Relaxed point defects in In8Al8S9Se7 (P-1)

Each is one defect in a periodic cell, named by the atoms that it adds and removes. Nearby atoms may have rearranged, and its site needn't be the most stable one. Unless it was free, the lattice is the bulk crystal's, which may come from another functional.

One interstitial In atom (Al32In33S36Se28, charge +2, atomic moments summing to 0.6 μB), relaxed in r2SCAN+rVV10:
129
Lattice="-0.1579 14.8013 -0.0873 -1.7161 1.5521 15.3973 14.6124 7.4028 -0.0983" pbc="T T T"
Se 8.906 17.559 0.912
Se 1.652 2.75 1.049
Se 9.318 6.506 1.045
Se 1.576 10.178 0.978
Se 9.06 10.207 0.955
Se 1.869 13.904 1.028
Se 9.278 13.921 1.044
Se 1.851 6.481 1.088
In 13.465 9.485 1.36
In 13.373 17.85 1.503
In 5.857 10.171 1.643
In 5.74 17.567 1.594
In 5.061 6.54 1.709
In 12.215 6.531 1.745
In 5.026 13.938 1.684
In 12.348 15.082 1.712
In 12.703 12.218 1.98
Al 9.004 19.409 2.402
Al 1.747 8.357 2.541
Al 9.097 8.396 2.495
Al 1.787 12.039 2.484
Al 9.07 12.035 2.473
Al 1.753 15.744 2.521
Al 8.947 15.777 2.483
Al 1.84 4.621 2.557
S 7.275 4.624 3.703
S 7.21 8.311 3.724
S -0.147 11.979 3.668
S 7.192 12.016 3.693
S 7.085 15.723 3.735
S 10.868 19.429 3.659
S -0.008 0.919 3.822
S 3.71 4.615 3.776
S 3.607 8.326 3.801
S 10.906 8.278 3.842
S 3.614 12.066 3.757
S 3.561 15.688 3.833
S -0.082 8.271 3.868
S 10.843 12.059 3.894
S 10.757 15.672 3.866
S 0.068 4.689 3.962
Al 3.631 10.216 5.033
Al 7.252 10.174 5.005
Al 7.159 17.617 4.967
Al 10.828 17.627 5
Al 0.059 2.751 5.147
Al 3.722 2.802 5.111
Al 10.895 10.138 5.092
Al -0.028 10.183 5.07
In 5.581 6.006 5.897
In 1.849 6.946 5.913
In 8.969 6.912 5.863
In 5.509 13.375 5.877
In 1.718 14.312 5.885
In 8.824 14.394 5.919
In 12.675 20.871 5.855
In 12.762 13.467 6.028
S 5.454 10.375 6.334
S 5.382 17.831 6.321
Se 12.716 17.778 6.427
Se 12.797 10.308 6.497
Se 8.979 17.537 6.506
Se 1.901 2.625 6.648
Se 9.039 10.017 6.58
Se 1.812 10.136 6.572
Se 3.629 13.741 8.612
Se 10.877 13.723 8.568
Se 10.81 21.138 8.582
Se 0.009 6.052 8.745
Se 3.751 6.345 8.676
Se -0.104 13.473 8.729
S 7.224 13.392 8.825
S 7.35 6.05 8.915
In 7.093 10.4 9.246
In 3.678 16.904 9.349
In 7.084 17.854 9.252
In 0.005 2.92 9.437
In 3.758 9.46 9.385
In 10.972 9.496 9.45
In -0.079 10.359 9.374
In 10.872 16.945 9.352
Al 1.803 13.62 10.139
Al 9.055 13.558 10.114
Al 12.723 13.63 10.077
Al 9.008 20.993 10.139
Al 12.639 21.032 10.099
Al 1.906 6.212 10.182
Al 5.55 6.24 10.236
Al 5.437 13.634 10.165
S 9.084 15.455 11.328
S 12.802 15.499 11.34
S 1.895 8.119 11.385
S 9.118 11.696 11.373
S 1.771 11.783 11.435
S 12.836 11.794 11.39
S 1.796 15.52 11.353
S 5.485 15.51 11.421
S 9.049 19.137 11.409
S 12.754 19.2 11.418
S 12.749 22.878 11.406
S 1.876 4.369 11.462
S 9.219 8.047 11.519
S 5.585 8.113 11.502
S 5.49 11.811 11.502
S 5.433 19.207 11.466
Al 10.965 11.795 12.634
Al 10.936 15.391 12.607
Al 3.702 8.033 12.746
Al 3.607 11.806 12.729
Al 3.616 15.437 12.687
Al 10.893 19.171 12.681
Al 3.701 4.403 12.772
Al 11.077 7.977 12.794
In 7.587 9.932 13.361
In -0.305 13.611 13.432
In 7.609 17.253 13.4
In 0.505 2.488 13.511
In -0.382 6.246 13.472
In 0.393 9.811 13.451
In 6.853 13.687 13.539
In 6.983 6.213 13.584
Se 10.866 9.945 14.144
Se 10.771 17.248 14.075
Se 3.413 17.316 14.126
Se 3.485 9.92 14.176
Se 3.715 13.641 14.245
Se 11.093 13.608 14.151
Se 3.791 6.232 14.293
Se 11.031 20.965 14.266

S in place of one Al atom (Al31In32S37Se28, charge +3), relaxed in r2SCAN+rVV10:
128
Lattice="-0.1579 14.8013 -0.0873 -1.7161 1.5521 15.3973 14.6124 7.4028 -0.0983" pbc="T T T"
Se 1.486 2.932 0.372
Se 1.445 13.671 0.39
Se 1.484 10.102 0.659
Se 1.814 6.416 0.844
Se 8.938 17.602 0.94
Se 9.079 10.186 0.96
Se 9.119 13.935 1.029
Se 9.389 6.516 1.072
In 5.939 10.074 1.557
In 5.777 17.539 1.614
In 5.17 6.505 1.739
In 12.639 17.579 1.75
In 12.525 6.641 1.801
In 12.965 10.076 1.79
In 5.363 13.902 1.769
In 12.402 13.938 1.889
Al 1.647 11.979 2.101
Al 1.789 4.455 2.236
Al 1.622 8.335 2.25
Al 9.05 19.452 2.436
Al 9.18 8.387 2.513
Al 9.123 12.043 2.452
Al 9.004 15.799 2.487
S 1.833 15.938 2.907
S 3.475 12.115 3.447
S 3.663 4.496 3.488
S 3.5 8.354 3.535
S -0.036 4.472 3.566
S -0.107 12.017 3.551
S -0.14 8.294 3.663
S 7.24 12.035 3.68
S 10.885 19.463 3.744
S 7.34 4.644 3.773
S 7.308 8.283 3.774
S 10.952 12.066 3.76
S 7.178 15.721 3.832
S 10.845 15.738 3.803
S 10.981 8.337 3.89
S 0.229 0.843 4.085
S 3.505 15.654 4.104
Al 3.594 10.254 4.759
Al -0.018 10.189 4.892
Al 7.273 10.186 4.986
Al 7.225 17.637 5.037
Al 10.844 17.628 5.041
Al 3.695 2.934 5.13
Al 10.918 10.249 5.082
Al 0.148 2.866 5.154
In 1.815 6.907 5.608
In 1.734 13.453 5.643
In 9.069 14.296 5.804
In 5.555 6.061 5.874
In 9.095 6.929 5.856
In 12.73 20.829 5.922
In 5.601 13.349 5.982
In 12.929 13.428 6.065
S 5.367 10.385 6.152
S 5.395 17.941 6.304
Se 1.833 10.171 6.38
Se 12.808 17.78 6.374
Se 12.843 10.391 6.481
Se 9.065 10.142 6.588
Se 9.049 17.497 6.602
Se 1.92 3.203 6.668
Se 3.705 13.702 8.627
Se 3.791 6.316 8.651
Se 11.037 21.023 8.727
S 7.422 5.937 8.82
S 7.333 13.428 8.788
Se 11.116 13.777 8.775
Se -0.046 13.371 8.905
Se 0.022 6.012 8.95
In 6.94 17.719 9.194
In 3.776 9.344 9.339
In 11.05 9.391 9.309
In 0.137 10.333 9.346
In 7.056 10.359 9.267
In 3.658 16.773 9.302
In 10.995 16.904 9.296
In 0.138 2.917 9.461
Al 5.545 13.616 10.143
Al 9.146 13.558 10.115
Al 9.061 20.889 10.07
Al 2.017 6.161 10.244
Al 5.634 6.192 10.16
Al 1.93 13.55 10.223
Al 12.854 13.561 10.402
Al 12.78 20.961 10.36
S 9.177 8.043 11.285
S 9.141 11.632 11.264
S 9.186 15.488 11.297
S 9.164 18.996 11.277
S 1.996 8.064 11.431
S 5.661 8.074 11.414
S 1.907 15.457 11.387
S 5.581 15.47 11.429
S 5.539 19.19 11.435
S 1.99 4.309 11.481
S 1.905 11.711 11.488
S 5.612 11.796 11.478
S 12.877 11.775 11.828
S 12.79 22.752 11.775
S 12.987 15.232 12.008
S 12.936 19.3 11.972
Al 3.826 7.985 12.728
Al 10.798 11.66 12.73
Al 3.753 11.752 12.74
Al 3.721 15.4 12.715
Al 3.82 4.338 12.768
Al 10.848 8.006 12.752
Al 10.824 15.4 12.807
Al 10.799 19.074 12.773
In 7.478 17.283 13.412
In 7.517 9.849 13.503
In 6.903 13.646 13.536
In 0.481 17.255 13.493
In 6.979 6.231 13.587
In 0.632 9.843 13.555
In -1.258 6.047 14.024
In -1.321 13.697 14.004
Se 10.67 9.84 14.214
Se 3.761 9.866 14.188
Se 3.611 17.281 14.161
Se 3.971 6.185 14.281
Se 10.684 13.513 14.316
Se 3.882 13.591 14.266
Se 10.667 17.247 14.254
Se 10.617 20.976 14.264

S in place of one Al atom (Al31In32S37Se28, charge +1), relaxed in r2SCAN+rVV10:
128
Lattice="-0.1579 14.8013 -0.0873 -1.7161 1.5521 15.3973 14.6124 7.4028 -0.0983" pbc="T T T"
Se 1.569 13.53 0.272
Se 1.406 9.894 0.658
Se 9.002 17.64 0.914
Se 1.349 2.636 0.994
Se 9.204 10.225 0.963
Se 9.303 13.968 1.018
Se 2.028 6.284 1.076
Se 9.334 6.558 1.083
In 5.781 10.187 1.612
In 5.896 17.608 1.573
In 5.118 6.505 1.691
In 12.358 13.928 1.694
In 12.858 17.456 1.722
In 12.656 10.282 1.761
In 12.356 21.378 1.77
Al 1.669 11.838 2.002
In 4.92 14.284 2.091
Al 1.714 8.251 2.361
Al 9.112 12.08 2.447
Al 9.08 19.478 2.435
Al 9.151 8.432 2.527
Al 9.103 15.842 2.469
Al 1.843 4.414 2.551
S 1.634 1.286 2.789
S 3.565 11.926 3.201
S -0.084 11.987 3.43
S 3.584 8.344 3.628
S 7.18 12.076 3.573
S 3.773 4.171 3.678
S 7.238 15.786 3.743
S 10.9 19.515 3.745
S -0.143 0.972 3.818
S 7.384 4.662 3.792
S -0.067 8.292 3.752
S 7.294 8.351 3.796
S 10.914 12.116 3.811
S 10.909 15.77 3.819
S 0.045 4.623 3.875
S 10.961 8.392 3.898
S 3.835 15.127 4.55
Al 3.639 10.304 4.779
Al 0.043 10.257 4.883
Al 7.245 10.282 4.964
Al 7.267 17.648 5.036
Al 10.895 17.675 5.029
Al 10.891 10.284 5.119
Al 3.643 17.285 5.114
Al 0.065 2.81 5.183
In 5.308 5.902 5.691
In 9.027 6.936 5.846
In 1.867 7.083 5.756
In 9.05 14.31 5.836
In 12.882 13.512 5.866
In 1.625 14.2 5.856
In 5.816 13.696 6.019
In 12.932 20.878 5.972
S 5.38 10.499 6.165
Se 1.874 10.218 6.384
Se 12.865 17.837 6.358
S 5.459 17.882 6.359
Se 12.797 10.422 6.542
Se 9.019 10.255 6.585
Se 9.088 17.511 6.579
Se 1.896 2.504 6.666
Se 3.806 6.293 8.632
Se 10.944 13.701 8.613
Se 3.655 13.698 8.668
Se 10.995 21.015 8.738
Se 0.033 5.95 8.775
S 7.427 5.94 8.85
Se -0.076 13.414 8.933
S 7.278 13.409 8.897
In 7.023 17.742 9.124
In 7.006 10.458 9.198
In 3.811 9.344 9.3
In 10.904 9.523 9.337
In 0.154 10.347 9.339
In 11.031 16.77 9.339
In 0.063 2.875 9.438
In 3.674 16.803 9.411
Al 12.772 13.537 10.141
Al 9.057 20.888 10.112
Al 1.969 6.151 10.152
Al 5.625 6.186 10.169
Al 9.12 13.529 10.162
Al 5.472 13.608 10.213
Al 1.88 13.575 10.28
Al 12.73 20.979 10.347
S 1.948 8.064 11.333
S 9.146 11.626 11.35
S 9.171 15.44 11.346
S 9.131 18.998 11.333
S 1.978 4.304 11.406
S 9.149 8.018 11.371
S 5.625 8.082 11.408
S 12.82 11.684 11.437
S 5.535 19.187 11.446
S 5.524 11.776 11.526
S 12.882 15.372 11.464
S 1.847 15.476 11.466
S 5.516 15.477 11.475
S 1.81 11.743 11.561
S 12.772 22.76 11.775
S 12.924 19.285 11.927
Al 3.79 4.35 12.725
Al 3.759 7.996 12.672
Al 10.939 11.691 12.689
Al 10.973 15.335 12.686
Al 10.845 8.01 12.802
Al 3.667 11.766 12.801
Al 3.67 15.399 12.784
Al 10.803 19.052 12.776
In 7.569 17.201 13.358
In 7.59 9.916 13.496
In 0.632 2.605 13.64
In -0.509 6.032 13.605
In 6.929 6.266 13.597
In 0.502 9.604 13.566
In 6.88 13.62 13.588
In -1.292 13.676 13.885
Se 3.852 6.2 14.229
Se 3.617 9.825 14.183
Se 10.735 9.881 14.219
Se 11.087 13.518 14.215
Se 10.769 17.172 14.178
Se 3.543 17.33 14.158
Se 3.855 13.593 14.328
Se 10.652 20.946 14.289

S in place of one Al atom (Al31In32S37Se28, charge +4, atomic moments summing to 0.6 μB), relaxed in r2SCAN+rVV10:
128
Lattice="-0.1579 14.8013 -0.0873 -1.7161 1.5521 15.3973 14.6124 7.4028 -0.0983" pbc="T T T"
Se 1.467 2.815 0.222
Se 1.373 13.725 0.283
Se 1.626 10.163 0.477
Se 1.724 6.298 0.682
Se 9.194 10.211 0.984
Se 8.973 17.609 0.969
Se 9.396 6.524 1.092
Se 8.98 13.945 1.069
In 5.945 10.121 1.522
In 12.347 17.603 1.711
In 12.526 21.461 1.744
In 12.64 10.136 1.828
In 5.654 13.91 1.842
In 5.744 17.589 1.752
In 5.46 6.533 1.859
In 12.545 13.933 1.905
Al 1.601 8.316 2.019
Al 1.719 12 2.005
Al 1.818 4.315 2.144
Al 9.222 8.397 2.526
Al 9.142 12.056 2.491
Al 8.988 15.811 2.53
Al 9.054 19.468 2.461
S 1.823 16.031 2.939
S 3.502 8.336 3.262
S 3.541 12.09 3.337
S 3.664 4.523 3.423
S -0.055 12.025 3.426
S 0.011 4.482 3.492
S -0.132 8.288 3.454
S 7.347 4.661 3.802
S 7.335 8.286 3.758
S 7.285 12.06 3.752
S 10.981 12.079 3.786
S 10.851 15.741 3.802
S 10.89 19.474 3.766
S 11.009 8.356 3.936
S 7.181 15.749 3.908
S 0.229 0.871 4.111
S 3.517 15.707 4.098
Al 3.593 10.17 4.587
Al -0.005 10.15 4.73
Al 7.274 10.173 4.992
Al 0.135 2.91 5.126
Al 3.703 2.982 5.112
Al 10.903 10.273 5.131
Al 10.848 17.628 5.055
Al 7.236 17.675 5.098
In 1.83 6.509 5.343
In 1.742 13.3 5.588
In 9.138 6.959 5.865
In 9.047 14.296 5.866
In 12.828 20.791 5.943
In 5.397 13.259 5.97
In 5.677 6.123 6.144
S 5.313 10.289 6.061
In 12.91 13.516 6.126
Se 1.843 10.112 6.204
Se 12.876 17.725 6.291
S 5.38 17.995 6.326
Se 12.855 10.469 6.488
Se 1.915 3.322 6.622
Se 9.045 10.123 6.625
Se 9.072 17.531 6.645
Se 3.739 6.247 8.731
Se 3.638 13.804 8.698
Se 11.026 21.028 8.714
S 7.289 13.453 8.795
Se 11.102 13.746 8.773
S 7.372 5.934 8.859
Se -0.047 13.433 8.92
Se 0.018 5.971 8.975
In 0.338 10.377 9.21
In 6.966 17.699 9.227
In 3.714 9.26 9.342
In 7.006 10.39 9.275
In 3.581 16.876 9.348
In 11.049 16.894 9.299
In 0.075 2.897 9.425
In 11.077 9.387 9.369
Al 9.122 13.541 10.105
Al 9.058 20.893 10.061
Al 5.598 6.177 10.225
Al 5.506 13.658 10.162
Al 1.957 6.114 10.337
Al 1.873 13.613 10.306
Al 12.832 13.517 10.412
Al 12.763 20.97 10.36
S 9.185 8.037 11.291
S 9.144 11.628 11.28
S 9.161 15.479 11.277
S 9.13 18.984 11.256
S 5.63 8.086 11.432
S 1.974 8.035 11.492
S 1.867 11.757 11.547
S 5.587 11.826 11.485
S 1.832 15.507 11.529
S 5.552 15.521 11.453
S 5.511 19.166 11.49
S 1.914 4.288 11.636
S 12.798 22.737 11.805
S 12.899 11.762 11.85
S 12.9 19.254 11.909
S 12.952 15.242 11.955
Al 10.821 11.645 12.739
Al 3.716 15.38 12.74
Al 10.776 19.055 12.74
Al 3.803 4.398 12.817
Al 3.818 7.992 12.78
Al 10.854 8.008 12.769
Al 3.738 11.77 12.762
Al 10.802 15.392 12.777
In 7.547 17.259 13.433
In 0.594 9.82 13.454
In 7.529 9.862 13.49
In 6.921 13.635 13.532
In 6.987 6.245 13.636
In 0.795 17.212 13.802
In -1.256 6.159 14.047
In -1.336 13.574 13.986
Se 10.611 9.834 14.236
Se 3.695 9.885 14.212
Se 10.643 17.235 14.239
Se 3.557 17.288 14.22
Se 3.992 6.203 14.349
Se 10.67 13.523 14.306
Se 3.902 13.604 14.299
Se 10.591 20.948 14.252

S in place of one Al atom (Al31In32S37Se28, charge +2, atomic moments summing to 0.6 μB), loosely relaxed in r2SCAN+rVV10:
128
Lattice="-0.1579 14.8013 -0.0873 -1.7161 1.5521 15.3973 14.6124 7.4028 -0.0983" pbc="T T T"
Se 1.451 13.642 0.399
Se 1.351 2.832 0.535
Se 1.474 10.028 0.679
Se 9.01 17.607 0.925
Se 1.958 6.365 0.968
Se 9.095 10.196 0.985
Se 9.162 13.922 1.025
Se 9.418 6.532 1.071
In 5.97 10.065 1.542
In 5.829 17.593 1.585
In 5.076 6.504 1.661
In 13.249 9.989 1.686
In 12.653 17.507 1.738
In 12.512 6.707 1.829
In 12.352 13.821 1.795
In 5.372 13.905 1.835
Al 1.629 11.927 2.098
Al 1.821 4.375 2.334
Al 1.662 8.301 2.313
Al 9.087 19.458 2.427
Al 9.183 8.39 2.529
Al 9.121 12.046 2.478
Al 9.032 15.801 2.469
S 1.877 15.912 3.055
S 3.448 12.094 3.447
S 3.722 4.401 3.543
S 3.546 8.351 3.569
S -0.115 11.964 3.559
S -0.005 4.471 3.659
S 7.357 4.649 3.734
S -0.123 8.238 3.688
S 7.216 12.044 3.671
S 10.913 19.446 3.74
S 7.291 8.303 3.767
S 10.912 12.101 3.834
S 10.85 15.719 3.812
S 7.171 15.753 3.762
S 10.954 8.315 3.938
S 0.226 0.816 4.161
S 3.537 15.551 4.271
Al 3.606 10.249 4.774
Al -0.016 10.136 4.903
Al 7.259 10.199 4.988
Al 7.233 17.65 5.004
Al 10.86 17.615 5.043
Al 10.924 10.243 5.095
Al 0.156 2.842 5.221
Al 3.72 2.858 5.203
In 1.831 6.828 5.647
In 1.686 13.367 5.713
In 5.498 6.028 5.769
In 9.036 14.325 5.809
In 9.056 6.953 5.873
In 12.904 13.424 5.943
In 12.744 20.794 5.911
In 5.628 13.38 6.024
S 5.368 10.413 6.172
S 5.438 17.939 6.325
Se 1.842 10.127 6.395
Se 12.818 17.732 6.386
Se 12.833 10.391 6.515
Se 9.049 10.136 6.588
Se 9.038 17.498 6.563
Se 1.939 3.165 6.727
Se 3.791 6.34 8.646
Se 3.663 13.702 8.624
Se 11.031 13.706 8.653
S 7.428 5.963 8.834
S 7.283 13.381 8.782
Se 11.029 21.063 8.75
Se 0.024 6.036 8.87
Se -0.072 13.411 8.921
In 7.06 10.365 9.247
In 7.004 17.74 9.164
In 3.792 9.37 9.347
In 3.646 16.821 9.332
In 11.024 16.799 9.346
In 11.07 9.429 9.361
In 0.124 10.345 9.389
In 0.026 2.979 9.515
Al 9.121 13.539 10.077
Al 5.499 13.603 10.138
Al 9.063 20.913 10.09
Al 1.985 6.176 10.212
Al 5.628 6.203 10.158
Al 1.896 13.567 10.241
Al 12.803 13.644 10.276
Al 12.771 21 10.385
S 9.167 8.056 11.329
S 9.166 11.645 11.284
S 9.1 15.452 11.276
S 9.147 19.024 11.31
S 1.986 4.316 11.445
S 1.978 8.083 11.396
S 5.651 8.078 11.429
S 1.883 15.477 11.401
S 5.559 15.459 11.419
S 5.537 19.198 11.431
S 1.856 11.727 11.508
S 5.567 11.785 11.478
S 12.8 15.516 11.544
S 12.911 11.866 11.699
S 12.788 22.784 11.81
S 12.935 19.335 11.996
Al 3.808 4.345 12.745
Al 3.797 7.999 12.715
Al 10.892 11.723 12.696
Al 3.705 15.401 12.713
Al 10.85 15.433 12.679
Al 10.846 8.035 12.784
Al 3.708 11.761 12.754
Al 10.791 19.096 12.79
In 7.497 17.272 13.341
In 7.551 9.947 13.441
In 0.507 9.691 13.518
In 6.91 13.65 13.511
In 0.649 2.51 13.622
In 6.963 6.259 13.579
In -0.956 6.169 14.008
In -1.349 13.703 14.017
Se 3.61 17.293 14.145
Se 3.694 9.862 14.184
Se 10.675 9.902 14.199
Se 10.859 13.591 14.228
Se 10.651 17.232 14.212
Se 3.911 6.191 14.259
Se 3.865 13.601 14.269
Se 10.599 20.995 14.294

S in place of one In atom (Al32In31S37Se28, charge +3), loosely relaxed in r2SCAN+rVV10:
128
Lattice="-0.1579 14.8013 -0.0873 -1.7161 1.5521 15.3973 14.6124 7.4028 -0.0983" pbc="T T T"
Se 9.026 10.09 0.835
Se 9.416 13.826 0.935
Se 8.908 17.482 0.861
Se 1.887 2.684 1.028
Se 9.274 6.379 0.985
Se 1.824 13.651 1.151
Se 2.014 6.483 1.406
In 6.016 10.087 1.549
In 5.063 13.828 1.506
In 5.889 17.448 1.509
In 12.313 21.025 1.511
In 12.984 10.241 1.614
In 5.157 6.303 1.686
In 12.534 14.363 1.677
Se 1.175 9.972 1.998
Al 9.12 8.283 2.397
Al 9.228 11.926 2.355
Al 1.681 15.662 2.415
Al 9.063 15.665 2.394
Al 9.034 19.321 2.374
Al 1.902 4.44 2.647
S 13.749 17.622 2.801
Al 1.912 12.112 2.947
Al 1.867 7.924 3.261
S 11.097 11.845 3.581
S 7.341 11.941 3.579
S 7.144 15.577 3.591
S 7.297 4.459 3.687
S 10.951 8.181 3.7
S 7.234 8.262 3.671
S 10.867 19.321 3.656
S -0.022 0.845 3.835
S 0.001 4.51 3.831
S 3.946 11.792 3.752
S 10.833 15.572 3.806
S 3.407 15.386 3.941
S 3.703 4.423 3.98
S 3.737 8.014 4.535
S 0.479 12.498 4.662
S 0.278 7.766 4.868
Al 7.355 10.138 4.941
Al 10.97 10.054 4.933
Al 7.186 17.41 4.908
Al 10.834 17.5 4.962
Al 0 2.719 5.11
Al -0.094 10.111 5.115
Al 3.612 17.361 5.084
Al 3.831 10.167 5.275
In 1.468 14.626 5.568
In 12.311 20.875 5.742
In 5.816 5.815 5.842
In 9.028 6.946 5.786
In 12.512 13.266 5.831
In 5.754 13.386 5.819
In 8.974 14.286 5.816
S 5.443 17.483 6.329
Se 9.161 9.993 6.473
Se 12.782 10.14 6.478
S 5.696 10.382 6.451
Se 8.984 17.353 6.463
Se 12.669 17.784 6.457
Se 1.841 2.271 6.691
In 2.072 7.633 6.721
Se 1.897 10.282 6.787
Se 3.519 6.077 8.418
Se 3.611 13.705 8.441
Se -0.113 13.531 8.542
Se 10.745 21.216 8.508
Se -0.052 6.267 8.583
Se 10.817 13.804 8.58
S 7.305 6.105 8.766
S 7.252 13.434 8.791
In 10.89 9.532 9.318
In 7.352 10.408 9.286
In 3.694 16.927 9.341
In 10.751 16.953 9.304
In 7.136 17.806 9.272
In 3.796 10.126 9.526
In -0.306 10.268 9.45
In -0.158 2.707 9.659
Al 12.629 21.1 9.948
Al 5.474 6.355 10.004
Al 1.782 13.623 9.982
Al 5.412 13.649 10.037
Al 12.684 13.766 10.028
Al 1.755 6.227 10.116
Al 9.092 6.247 10.139
Al 9.03 13.637 10.145
S 1.765 15.49 11.243
S 5.238 19.291 11.179
S 1.856 8.146 11.272
S 5.512 8.161 11.313
S 1.811 11.754 11.259
S 5.452 15.509 11.312
S 8.972 19.194 11.319
S 12.703 19.268 11.281
S 12.754 22.908 11.305
S 1.735 4.409 11.411
S 9.163 8.122 11.378
S 5.443 11.837 11.405
S 12.848 11.949 11.374
S 9.044 15.516 11.383
S 12.761 15.586 11.364
S 9.093 11.812 11.45
Al 3.612 4.448 12.641
Al 3.669 8.048 12.611
Al 3.589 15.428 12.578
Al 10.836 19.232 12.577
Al 11.024 8.059 12.658
Al 3.576 11.837 12.675
Al 10.98 11.847 12.662
Al 10.9 15.489 12.669
In 6.899 6.245 13.429
In 0.421 9.78 13.425
In -0.571 13.575 13.443
In 6.956 13.693 13.439
In -0.491 6.338 13.544
In 7.766 9.858 13.472
In 7.644 17.35 13.469
In 0.52 2.413 13.65
Se 3.418 17.34 13.989
Se 3.468 9.915 14.078
Se 10.89 9.947 14.09
Se 10.729 17.389 14.079
Se 11.028 21.05 14.098
Se 3.79 6.259 14.176
Se 3.666 13.668 14.174
Se 11.102 13.671 14.203

S in place of one In atom (Al32In31S37Se28, charge +1), loosely relaxed in r2SCAN+rVV10:
128
Lattice="-0.1579 14.8013 -0.0873 -1.7161 1.5521 15.3973 14.6124 7.4028 -0.0983" pbc="T T T"
S 10.92 6.411 0.529
Se 2.091 2.892 0.845
Se 1.859 13.856 0.872
Se 9.713 10.06 1.041
Se 1.863 10.202 0.956
Se 9.258 13.842 1
Se 9.059 17.563 0.952
Se 1.995 6.557 1.088
Se 8.821 6.457 1.266
In 12.07 8.484 1.484
In 5.023 13.974 1.63
In 5.234 17.555 1.637
In 5.017 10.233 1.668
In 12.396 17.866 1.69
In 5.02 6.529 1.771
In 12.579 13.92 1.782
Al 1.56 15.822 2.15
Al 1.711 12.055 2.432
Al 1.829 4.624 2.467
Al 1.754 8.434 2.528
Al 9.246 12.008 2.491
Al 9.009 15.707 2.462
Al 8.92 19.265 2.591
Al 8.984 8.432 2.67
S 14.244 8.423 3.118
S 7.27 11.894 3.539
S -0.069 4.655 3.637
S 3.304 15.663 3.614
S -0.146 12.064 3.684
S 3.573 12.09 3.746
S 7.103 15.594 3.661
S 7.169 4.476 3.801
S 3.646 4.62 3.824
S -0.091 8.337 3.791
S 7.113 8.279 3.803
S 10.801 15.678 3.849
S 10.773 19.432 3.802
S 10.866 8.238 3.894
S 3.602 8.362 3.856
S 10.938 12.099 3.93
Al -0.134 2.731 4.775
Al 3.586 2.7 5.011
Al -0.055 10.236 5.004
Al 7.225 10.183 4.997
Al 7.078 17.416 4.985
Al 10.868 10.198 5.099
Al 3.608 10.267 5.083
Al 10.733 17.573 5.074
In 12.741 20.865 5.737
In 1.737 6.997 5.835
In 5.703 13.403 5.791
In 1.744 14.113 5.761
In 9.005 14.236 5.796
In 12.959 13.357 5.865
In 5.516 5.756 5.992
In 8.834 6.846 6.101
S 5.455 10.475 6.344
S 5.232 17.565 6.27
Se 1.659 2.443 6.362
Se 12.827 10.226 6.395
Se 12.698 17.796 6.411
Se 9.015 9.981 6.571
Se 1.764 10.143 6.572
Se 8.878 17.381 6.557
Se 3.744 13.696 8.59
Se 3.822 6.316 8.709
Se -0.023 13.472 8.735
Se 10.966 13.646 8.674
Se 10.872 21.259 8.659
Se 0.07 6.049 8.811
S 7.394 13.326 8.932
S 7.491 6.153 9.031
In 0.144 2.966 9.327
In -0.11 10.378 9.325
In 7.284 10.397 9.33
In 3.718 16.81 9.317
In 3.785 9.539 9.428
In 10.955 16.762 9.373
In 7.387 17.853 9.51
In 11.127 9.588 9.572
Al 1.909 13.57 10.124
Al 12.736 21.081 10.129
Al 1.982 6.189 10.225
Al 5.539 13.589 10.167
Al 12.812 13.616 10.184
Al 5.623 6.252 10.256
Al 9.193 13.513 10.277
Al 9.132 21.116 10.281
S 1.899 15.46 11.345
S 1.972 8.106 11.407
S 1.919 11.69 11.361
S 5.577 15.474 11.41
S 12.849 15.53 11.387
S 12.815 19.191 11.356
S 12.853 22.944 11.423
S 1.969 4.341 11.492
S 5.623 8.12 11.533
S 5.582 11.766 11.51
S 12.939 11.813 11.532
S 9.183 15.436 11.467
S 5.53 19.234 11.51
S 9.112 19.284 11.585
S 9.398 8.17 11.692
S 9.25 11.721 11.661
Al 3.693 11.762 12.734
Al 3.708 15.399 12.685
Al 11.044 19.212 12.739
Al 3.783 4.362 12.802
Al 3.744 8.019 12.792
Al 11.047 15.438 12.753
Al 11.135 11.879 12.879
Al 11.27 8.026 12.958
In 7.522 9.668 13.391
In 0.411 9.853 13.433
In 0.523 2.474 13.492
In -0.202 13.542 13.502
In 6.957 13.614 13.535
In 6.989 6.126 13.627
In -0.26 6.302 13.646
In 7.82 17.214 13.595
Se 3.588 17.271 14.138
Se 3.592 9.906 14.22
Se 3.808 13.598 14.24
Se 10.901 17.329 14.184
Se 3.876 6.202 14.321
Se 11.436 20.977 14.3
Se 11.6 10.017 14.372
Se 11.273 13.706 14.368
